Relaxed structures from a DFT study of the gas-phase ligand exchange MoCl4 + AlH(CH3)2 → MoHCl3 + Al(CH3)2Cl

They can include metastable forms and fragments. Learned potentials proposed many of the starting structures.

The products' complex (1 Al, 2 C, 4 Cl, 7 H and 1 Mo atoms, triplet), relaxed in ωB97X-D3(BJ):
15
pbc="F F F"
Mo 1.622 -1.04 -1.758
Cl 3.521 -0.133 -2.492
Cl 0.714 -1.695 0.343
Cl 1.644 -3.139 -2.554
Cl 1.104 1.262 -0.879
Al -0.328 0.386 0.623
C 0.117 0.989 2.41
H -0.177 2.043 2.558
H 1.199 0.917 2.61
H -0.407 0.396 3.179
C -2.078 0.188 -0.189
H -2.725 -0.483 0.402
H -2.597 1.159 -0.263
H -2.009 -0.228 -1.208
H 0.4 -0.622 -2.782

The reactants' complex (1 Al, 2 C, 4 Cl, 7 H and 1 Mo atoms, triplet), relaxed in ωB97X-D3(BJ):
15
pbc="F F F"
Mo 0.055 -1.662 -1.293
Cl 0.626 -2.557 -3.309
Cl 1.344 -2.989 -0.054
Cl -2.119 -2.129 -1.47
Cl 0.817 0.423 -1.993
Al 0.789 0.701 0.329
C 0.025 2.46 0.637
H -0.154 2.637 1.711
H -0.939 2.587 0.117
H 0.699 3.26 0.286
C -0.656 -0.673 0.806
H -0.227 -0.431 1.805
H -1.61 -0.133 0.716
H -0.889 -1.734 0.958
H 2.24 0.24 0.752
